Relaxed structures from a DFT study of Y on Hf's site in HfO2 (Pca21)

They can include metastable forms and reference structures, such as a clean host or a free molecule. Learned potentials proposed many of the starting structures, and made any amorphous part.

A periodic cell (Hf47O96Y, charge +1, net moment 2 μB), relaxed in HSE06:
144
Lattice="-5.2461 -10.0602 5.0588 -5.2461 5.0301 -10.1176 5.2461 -5.0301 -10.1176" pbc="T T T"
Hf -0.169 -1.179 -17.71
O -1.4 -4.83 -16.458
O -1.411 0.172 -16.415
O -0.712 -2.17 -15.874
Hf -2.445 -6.192 -15.195
Hf 0.176 -3.854 -15.185
Hf -2.456 -1.203 -15.151
O -3.844 -5.194 -13.912
O -1.219 -4.774 -13.923
O -3.837 -0.187 -13.907
O -1.236 0.163 -13.874
O -4.786 -7.817 -13.452
O -1.936 -7.07 -13.414
O -4.536 -2.856 -13.366
O 0.709 -2.862 -13.356
O -1.919 -2.149 -13.335
Y -2.774 -8.892 -12.671
Hf -0.198 -6.19 -12.67
Hf 2.447 -3.863 -12.653
Hf -5.36 -6.064 -12.635
Hf -2.777 -3.831 -12.647
Hf -0.162 -1.191 -12.612
Hf -2.795 1.169 -12.625
O -3.996 -5.164 -11.364
O 1.208 -5.226 -11.375
O 3.825 -4.858 -11.388
O -1.374 -4.8 -11.38
O -4.03 -0.187 -11.378
O -1.4 0.19 -11.366
O -4.056 -10.272 -11.331
O -1.366 -9.922 -11.338
O -0.834 -7.248 -10.874
O -3.535 -7.734 -10.758
O -5.791 -7.215 -10.833
O 1.927 -2.859 -10.837
O -3.312 -2.845 -10.817
O -5.95 -2.167 -10.834
O -0.685 -2.157 -10.81
O -3.339 2.17 -10.833
Hf -2.447 -11.252 -10.112
Hf 0.149 -8.911 -10.124
Hf 2.775 -6.223 -10.12
Hf -2.416 -6.086 -10.081
Hf -5.066 -3.816 -10.076
Hf 0.201 -3.844 -10.115
Hf -2.442 -1.163 -10.097
Hf -5.079 1.172 -10.108
Hf -5.118 -8.994 -10.05
O -6.455 -4.842 -8.853
O 3.973 -4.838 -8.853
O -3.834 -0.19 -8.851
O -6.475 0.189 -8.863
O -3.836 -10.253 -8.832
O -1.233 -9.865 -8.837
O 1.374 -5.255 -8.848
O -3.838 -5.204 -8.827
O -1.207 -4.817 -8.846
O -1.196 0.188 -8.842
O -1.919 -12.238 -8.312
O 0.686 -7.901 -8.307
O -7.154 -7.213 -8.324
O -1.93 -7.18 -8.318
O 3.317 -7.2 -8.303
O -4.53 -2.846 -8.293
O 0.791 -2.847 -8.3
O -7.165 -2.166 -8.306
O -1.89 -2.174 -8.291
O -4.56 2.142 -8.28
O -4.567 -7.932 -8.237
Hf -0.175 -11.238 -7.595
Hf -2.798 -8.866 -7.578
Hf 2.442 -8.893 -7.598
Hf -5.417 -6.215 -7.57
Hf -0.182 -6.221 -7.578
Hf 2.432 -3.955 -7.565
Hf -8.037 -3.849 -7.574
Hf -2.791 -3.84 -7.552
Hf -5.422 -1.157 -7.585
Hf -0.156 -1.172 -7.577
Hf -2.789 1.169 -7.576
O -9.284 -5.223 -6.363
O -4.01 -10.256 -6.31
O 1.208 -10.248 -6.33
O -1.402 -9.858 -6.325
O -4.032 -5.224 -6.311
O 1.221 -5.222 -6.32
O -6.663 -4.85 -6.331
O -1.401 -4.842 -6.32
O -4.025 -0.203 -6.322
O -1.4 0.173 -6.322
O -0.742 -12.237 -5.815
O -3.317 -7.895 -5.754
O 1.913 -7.897 -5.78
O -5.962 -7.212 -5.774
O -0.705 -7.195 -5.778
O -3.319 -2.867 -5.76
O 1.992 -2.856 -5.782
O -5.959 -2.174 -5.795
O -0.681 -2.175 -5.77
O -3.321 2.153 -5.77
O -8.595 -2.875 -5.741
Hf 0.12 -13.957 -5.117
Hf -2.451 -11.202 -5.113
Hf -5.075 -8.88 -5.054
Hf 0.173 -8.878 -5.068
Hf -5.082 -3.863 -5.055
Hf -2.451 -1.174 -5.054
Hf -7.713 -6.202 -5.049
Hf -2.452 -6.195 -5.045
Hf 0.18 -3.856 -5.044
O -9.192 -5.269 -3.851
O -3.802 -10.282 -3.779
O -1.225 -9.869 -3.802
O -3.822 -5.216 -3.786
O -6.416 -4.908 -3.836
O -1.203 -4.837 -3.798
O -3.845 -0.196 -3.795
O -1.214 0.179 -3.792
O 0.717 -2.859 -3.256
O -1.805 -12.282 -3.222
O -4.539 -7.909 -3.244
O -7.183 -7.199 -3.236
O -1.913 -7.196 -3.239
O -4.572 -2.867 -3.24
O -1.926 -2.175 -3.247
Hf -2.799 -8.876 -2.521
Hf -5.415 -6.215 -2.521
Hf -0.168 -6.195 -2.524
Hf -2.806 -3.858 -2.524
Hf -0.18 -1.192 -2.531
O -4.023 -10.252 -1.258
O -1.4 -9.899 -1.263
O -4.021 -5.234 -1.265
O -1.41 -4.837 -1.269
O -3.32 -7.902 -0.713
O -5.952 -7.233 -0.719
O -3.375 -2.86 -0.721
O -0.723 -2.177 -0.72
Hf -2.463 -11.209 0.039
Hf -5.076 -8.893 0.007
Hf -2.457 -6.201 -0.003
O -3.824 -10.253 1.256
O -3.853 -5.225 1.255
O -4.542 -7.901 1.82

A periodic cell (Hf47O96Y, charge -1), relaxed in HSE06:
144
Lattice="-5.2461 -10.0602 5.0588 -5.2461 5.0301 -10.1176 5.2461 -5.0301 -10.1176" pbc="T T T"
Hf -0.181 -1.176 -17.692
O -1.407 -4.841 -16.436
O -1.412 0.191 -16.447
O -0.713 -2.176 -15.893
Hf -2.452 -6.205 -15.172
Hf 0.169 -3.855 -15.174
Hf -2.458 -1.166 -15.16
O -3.92 -0.264 -13.956
O -3.838 -5.225 -13.913
O -1.217 -4.843 -13.911
O -1.151 0.118 -13.95
O -4.54 -7.895 -13.366
O -1.922 -7.199 -13.359
O 0.707 -2.87 -13.363
O -1.928 -2.174 -13.35
O -4.561 -2.891 -13.33
Hf -5.417 -6.204 -12.65
Hf -2.796 -8.889 -12.642
Hf -0.171 -6.204 -12.645
Hf -2.795 -3.859 -12.637
Hf 2.452 -3.859 -12.645
Hf -0.16 -1.184 -12.631
Y -2.757 1.198 -12.626
O -4.031 -10.254 -11.378
O -1.406 -9.865 -11.378
O -4.028 -5.23 -11.382
O 1.22 -5.225 -11.387
O -1.407 -4.857 -11.384
O 3.839 -4.829 -11.378
O -4.059 -0.233 -11.328
O -1.325 0.123 -11.323
O -5.941 -7.203 -10.859
O -3.317 -7.897 -10.834
O -0.7 -7.197 -10.828
O -3.314 -2.875 -10.822
O 1.924 -2.867 -10.834
O -5.962 -2.172 -10.824
O -0.707 -2.212 -10.835
O -3.367 2.19 -10.678
Hf -2.447 -11.232 -10.108
Hf -5.072 -8.89 -10.113
Hf 0.173 -8.885 -10.11
Hf -2.453 -6.206 -10.114
Hf 2.799 -6.204 -10.12
Hf 0.174 -3.868 -10.113
Hf -5.07 -3.844 -10.126
Hf -2.45 -1.174 -10.107
Hf -5.072 1.171 -10.095
O -3.839 -5.218 -8.852
O 1.408 -5.225 -8.859
O -6.457 -4.762 -8.864
O -1.217 -4.842 -8.852
O 4.029 -4.842 -8.856
O -3.81 -10.244 -8.849
O -1.206 -9.871 -8.85
O -3.836 -0.194 -8.826
O -6.468 0.19 -8.844
O -1.219 0.198 -8.827
O -7.115 -7.077 -8.372
O -1.915 -12.226 -8.293
O -4.54 -7.893 -8.304
O 0.702 -7.894 -8.294
O -1.917 -7.197 -8.305
O 3.319 -7.196 -8.306
O -4.536 -2.855 -8.301
O 0.704 -2.861 -8.308
O -1.919 -2.17 -8.3
O -7.174 -2.146 -8.284
O -4.572 2.144 -8.235
Hf -0.164 -11.229 -7.582
Hf -2.788 -8.885 -7.583
Hf 2.454 -8.885 -7.578
Hf -5.423 -6.183 -7.606
Hf -0.168 -6.2 -7.582
Hf -8.033 -3.855 -7.592
Hf -2.795 -3.855 -7.581
Hf 2.451 -3.857 -7.588
Hf -5.414 -1.17 -7.581
Hf -0.176 -1.174 -7.579
Hf -2.797 1.179 -7.578
O -3.998 -10.262 -6.327
O 1.221 -10.25 -6.319
O -1.394 -9.864 -6.323
O -9.27 -5.221 -6.331
O -4.025 -5.216 -6.316
O 1.222 -5.21 -6.347
O -6.641 -4.833 -6.326
O -1.409 -4.846 -6.326
O -4.03 -0.191 -6.311
O -1.411 0.197 -6.312
O -0.696 -12.225 -5.771
O -3.332 -7.893 -5.773
O 1.918 -7.894 -5.764
O -5.975 -7.222 -5.806
O -0.705 -7.195 -5.771
O -8.569 -2.867 -5.768
O -3.331 -2.862 -5.77
O 1.919 -2.854 -5.783
O -5.946 -2.164 -5.765
O -0.723 -2.17 -5.79
O -3.319 2.165 -5.751
Hf 0.173 -13.923 -5.058
Hf -2.447 -11.233 -5.061
Hf -5.077 -8.904 -5.063
Hf -2.457 -6.2 -5.053
Hf -5.076 -3.859 -5.055
Hf 0.17 -3.858 -5.052
Hf -2.457 -1.171 -5.053
Hf 0.172 -8.882 -5.047
Hf -7.694 -6.198 -5.043
O -3.84 -10.25 -3.8
O -1.221 -9.872 -3.801
O -9.093 -5.223 -3.79
O -3.85 -5.223 -3.79
O -6.463 -4.837 -3.789
O -1.249 -4.82 -3.793
O -3.847 -0.191 -3.792
O -1.22 0.196 -3.793
O -1.918 -12.227 -3.252
O 0.638 -2.812 -3.311
O -4.548 -7.888 -3.247
O -7.168 -7.181 -3.215
O -1.921 -7.194 -3.249
O -4.553 -2.869 -3.239
O -1.958 -2.143 -3.229
Hf -2.798 -8.881 -2.532
Hf -5.415 -6.202 -2.519
Hf -0.164 -6.187 -2.531
Hf -2.796 -3.854 -2.525
Hf -0.176 -1.172 -2.532
O -4.04 -10.235 -1.276
O -1.402 -9.867 -1.28
O -4.031 -5.216 -1.259
O -1.414 -4.841 -1.264
O -3.329 -7.886 -0.721
O -5.942 -7.188 -0.704
O -3.331 -2.863 -0.707
O -0.715 -2.171 -0.722
Hf -2.442 -11.222 -0.006
Hf -5.074 -8.886 0.004
Hf -2.449 -6.202 0.006
O -3.837 -10.223 1.25
O -3.837 -5.213 1.269
O -4.539 -7.884 1.815

A periodic cell (Hf47O96Y, net moment 1 μB), relaxed in HSE06:
144
Lattice="-5.2461 -10.0602 5.0588 -5.2461 5.0301 -10.1176 5.2461 -5.0301 -10.1176" pbc="T T T"
Hf -0.167 -1.166 -17.709
O -1.402 -4.835 -16.456
O -1.412 0.183 -16.434
O -0.718 -2.175 -15.886
Hf -2.448 -6.19 -15.184
Hf 0.174 -3.849 -15.186
Hf -2.442 -1.183 -15.158
O -3.847 -5.2 -13.902
O -1.22 -4.766 -13.923
O -3.839 -0.187 -13.911
O -1.223 0.194 -13.903
O -4.81 -7.823 -13.423
O -1.926 -7.068 -13.405
O -4.541 -2.86 -13.354
O 0.708 -2.852 -13.367
O -1.923 -2.141 -13.341
Hf -0.19 -6.186 -12.663
Hf 2.444 -3.852 -12.655
Y -2.77 -8.877 -12.623
Hf -5.397 -6.078 -12.59
Hf -2.775 -3.838 -12.642
Hf -0.164 -1.165 -12.645
Hf -2.79 1.173 -12.636
O -4.011 -5.181 -11.359
O 1.217 -5.214 -11.381
O -1.393 -4.826 -11.381
O 3.832 -4.85 -11.395
O -4.023 -0.185 -11.381
O -1.397 0.194 -11.377
O -4.068 -10.285 -11.334
O -1.341 -9.931 -11.337
O -0.731 -7.217 -10.86
O -5.958 -7.168 -10.82
O 1.92 -2.856 -10.841
O -3.317 -2.848 -10.82
O -5.942 -2.155 -10.822
O -0.691 -2.162 -10.83
O -3.331 2.17 -10.827
O -3.384 -7.845 -10.708
Hf -2.458 -11.235 -10.113
Hf -5.081 -8.873 -10.097
Hf 0.163 -8.904 -10.126
Hf -2.445 -6.189 -10.099
Hf 2.782 -6.218 -10.124
Hf 0.177 -3.854 -10.121
Hf -5.068 -3.826 -10.08
Hf -2.439 -1.166 -10.109
Hf -5.073 1.178 -10.109
O 1.376 -5.254 -8.853
O -6.466 -4.832 -8.851
O 3.971 -4.838 -8.863
O -3.831 -0.191 -8.853
O -6.468 0.191 -8.86
O -3.841 -10.244 -8.834
O -1.227 -9.859 -8.84
O -3.84 -5.214 -8.837
O -1.207 -4.826 -8.844
O -1.198 0.187 -8.85
O -1.923 -12.224 -8.308
O 0.69 -7.902 -8.3
O -7.176 -7.194 -8.302
O -1.926 -7.177 -8.285
O 3.317 -7.197 -8.306
O -4.531 -2.852 -8.292
O 0.775 -2.849 -8.311
O -7.167 -2.165 -8.302
O -1.893 -2.178 -8.303
O -4.558 2.147 -8.28
O -4.571 -7.909 -8.241
Hf -0.174 -11.23 -7.595
Hf -2.802 -8.872 -7.593
Hf 2.446 -8.884 -7.59
Hf -5.427 -6.199 -7.574
Hf -0.183 -6.218 -7.583
Hf 2.421 -3.954 -7.566
Hf -8.044 -3.855 -7.582
Hf -2.787 -3.857 -7.573
Hf -5.422 -1.162 -7.585
Hf -0.161 -1.175 -7.581
Hf -2.791 1.172 -7.577
O -9.281 -5.219 -6.357
O -4.016 -10.252 -6.317
O 1.205 -10.244 -6.325
O -1.406 -9.853 -6.329
O -4.031 -5.224 -6.316
O 1.218 -5.231 -6.323
O -6.664 -4.839 -6.327
O -1.402 -4.841 -6.318
O -4.028 -0.199 -6.324
O -1.404 0.172 -6.328
O -0.741 -12.233 -5.816
O -3.318 -7.898 -5.754
O 1.917 -7.894 -5.769
O -5.96 -7.204 -5.772
O -0.699 -7.192 -5.763
O -3.32 -2.867 -5.769
O 1.922 -2.865 -5.79
O -5.956 -2.171 -5.788
O -0.698 -2.173 -5.774
O -3.319 2.155 -5.769
O -8.598 -2.868 -5.738
Hf 0.123 -13.95 -5.109
Hf -2.456 -11.203 -5.121
Hf -5.076 -8.876 -5.06
Hf 0.175 -8.88 -5.055
Hf -5.078 -3.861 -5.053
Hf -2.456 -1.175 -5.058
Hf -7.712 -6.193 -5.042
Hf -2.45 -6.2 -5.048
Hf 0.171 -3.856 -5.048
O -3.809 -10.282 -3.786
O -1.23 -9.876 -3.798
O -9.188 -5.258 -3.847
O -3.818 -5.218 -3.789
O -6.409 -4.907 -3.832
O -1.209 -4.84 -3.792
O -3.847 -0.191 -3.796
O -1.221 0.188 -3.798
O 0.707 -2.863 -3.25
O -1.837 -12.284 -3.247
O -4.544 -7.909 -3.248
O -7.182 -7.198 -3.235
O -1.914 -7.194 -3.235
O -4.56 -2.866 -3.241
O -1.923 -2.17 -3.248
Hf -2.805 -8.874 -2.527
Hf -5.412 -6.212 -2.517
Hf -0.164 -6.194 -2.522
Hf -2.796 -3.859 -2.527
Hf -0.173 -1.18 -2.539
O -4.024 -10.252 -1.267
O -1.41 -9.847 -1.261
O -4.007 -5.234 -1.267
O -1.399 -4.833 -1.268
O -3.326 -7.892 -0.716
O -5.957 -7.237 -0.719
O -3.339 -2.871 -0.716
O -0.709 -2.167 -0.718
Hf -2.453 -11.24 0.011
Hf -5.074 -8.895 0.005
Hf -2.451 -6.198 -0.001
O -3.84 -10.249 1.26
O -3.844 -5.223 1.26
O -4.545 -7.893 1.818

A periodic cell (Hf47O96Y, charge -1), relaxed in HSE06:
144
Lattice="-5.2461 -10.0602 5.0588 -5.2461 5.0301 -10.1176 5.2461 -5.0301 -10.1176" pbc="T T T"
Hf -0.166 -1.158 -17.707
O -1.404 -4.838 -16.456
O -1.416 0.188 -16.44
O -0.719 -2.173 -15.883
Hf -2.444 -6.193 -15.182
Hf 0.174 -3.845 -15.185
Hf -2.451 -1.172 -15.17
O -3.839 -5.194 -13.926
O -1.213 -4.763 -13.922
O -3.839 -0.184 -13.907
O -1.224 0.189 -13.902
O -4.61 -7.842 -13.428
O -1.871 -7.078 -13.43
O -4.541 -2.854 -13.361
O 0.708 -2.855 -13.359
O -1.93 -2.147 -13.342
Hf -0.179 -6.183 -12.664
Hf -2.789 -3.856 -12.65
Y -2.759 -8.863 -12.625
Hf -5.425 -6.203 -12.649
Hf 2.449 -3.855 -12.64
Hf -0.17 -1.171 -12.639
Hf -2.794 1.174 -12.637
O -4.026 -5.222 -11.389
O 1.219 -5.217 -11.374
O -1.397 -4.833 -11.385
O 3.835 -4.847 -11.384
O -4.028 -0.19 -11.378
O -1.409 0.188 -11.377
O -4.061 -10.294 -11.328
O -1.327 -9.938 -11.323
O -0.731 -7.223 -10.865
O -5.964 -7.202 -10.839
O -3.325 -2.867 -10.827
O 1.913 -2.863 -10.829
O -5.944 -2.165 -10.829
O -0.702 -2.165 -10.824
O -3.331 2.166 -10.822
O -3.369 -7.871 -10.677
Hf -2.452 -11.235 -10.107
Hf -5.074 -8.89 -10.094
Hf 0.167 -8.904 -10.122
Hf -2.45 -6.199 -10.101
Hf 2.787 -6.201 -10.112
Hf -5.076 -3.863 -10.117
Hf 0.168 -3.859 -10.113
Hf -2.454 -1.176 -10.113
Hf -5.076 1.177 -10.106
O -6.465 -4.843 -8.855
O 3.995 -4.821 -8.852
O -3.84 -0.195 -8.854
O -6.469 0.187 -8.86
O -1.219 0.187 -8.852
O -3.838 -10.255 -8.826
O -1.221 -9.862 -8.827
O -3.849 -5.224 -8.849
O 1.394 -5.224 -8.848
O -1.219 -4.837 -8.848
O -1.921 -12.231 -8.299
O 0.696 -7.889 -8.306
O -7.175 -7.197 -8.306
O -1.924 -7.181 -8.274
O 3.323 -7.195 -8.307
O -4.542 -2.866 -8.307
O 0.691 -2.87 -8.298
O -7.166 -2.168 -8.31
O -1.924 -2.17 -8.299
O -4.563 2.139 -8.271
O -4.575 -7.917 -8.235
Hf -0.178 -11.235 -7.578
Hf -2.799 -8.882 -7.578
Hf 2.446 -8.882 -7.59
Hf -5.429 -6.207 -7.574
Hf -0.171 -6.203 -7.577
Hf -8.043 -3.857 -7.588
Hf -2.798 -3.86 -7.583
Hf 2.448 -3.855 -7.583
Hf -5.419 -1.174 -7.591
Hf -0.173 -1.175 -7.586
Hf -2.797 1.17 -7.578
O -4.032 -10.252 -6.311
O 1.204 -10.236 -6.334
O -1.413 -9.864 -6.311
O -9.273 -5.21 -6.346
O -4.033 -5.224 -6.319
O 1.213 -5.217 -6.318
O -6.66 -4.839 -6.329
O -1.408 -4.836 -6.319
O -4.03 -0.2 -6.323
O -1.41 0.173 -6.325
O -0.725 -12.231 -5.789
O -3.321 -7.896 -5.75
O 1.915 -7.887 -5.779
O -5.961 -7.207 -5.775
O -0.698 -7.189 -5.762
O -8.575 -2.855 -5.783
O -3.319 -2.867 -5.775
O 1.913 -2.864 -5.765
O -5.943 -2.174 -5.799
O -0.702 -2.168 -5.769
O -3.316 2.154 -5.763
Hf 0.168 -13.919 -5.052
Hf -2.459 -11.232 -5.053
Hf -5.079 -8.886 -5.056
Hf 0.17 -8.887 -5.054
Hf -5.074 -3.86 -5.053
Hf 0.171 -3.855 -5.051
Hf -2.455 -1.176 -5.055
Hf -7.706 -6.197 -5.041
Hf -2.449 -6.202 -5.049
O -3.849 -10.252 -3.792
O -1.222 -9.865 -3.793
O -9.168 -5.294 -3.837
O -3.812 -5.214 -3.79
O -6.399 -4.913 -3.832
O -1.208 -4.842 -3.791
O -3.841 -0.189 -3.793
O -1.219 0.188 -3.793
O -1.96 -12.204 -3.229
O -4.541 -7.901 -3.245
O -7.177 -7.205 -3.232
O -1.918 -7.196 -3.234
O -4.542 -2.864 -3.245
O 0.7 -2.864 -3.234
O -1.919 -2.168 -3.246
Hf -2.796 -8.889 -2.527
Hf -5.408 -6.215 -2.513
Hf -0.166 -6.2 -2.523
Hf -2.79 -3.855 -2.524
Hf -0.17 -1.17 -2.523
O -4.028 -10.256 -1.269
O -1.409 -9.86 -1.26
O -4 -5.233 -1.267
O -1.396 -4.835 -1.264
O -3.324 -7.898 -0.716
O -5.956 -7.243 -0.717
O -3.334 -2.864 -0.714
O -0.707 -2.166 -0.712
Hf -2.45 -11.235 -0.002
Hf -5.074 -8.899 0.005
Hf -2.449 -6.204 -0.001
O -3.84 -10.255 1.259
O -3.842 -5.22 1.259
O -4.544 -7.892 1.81
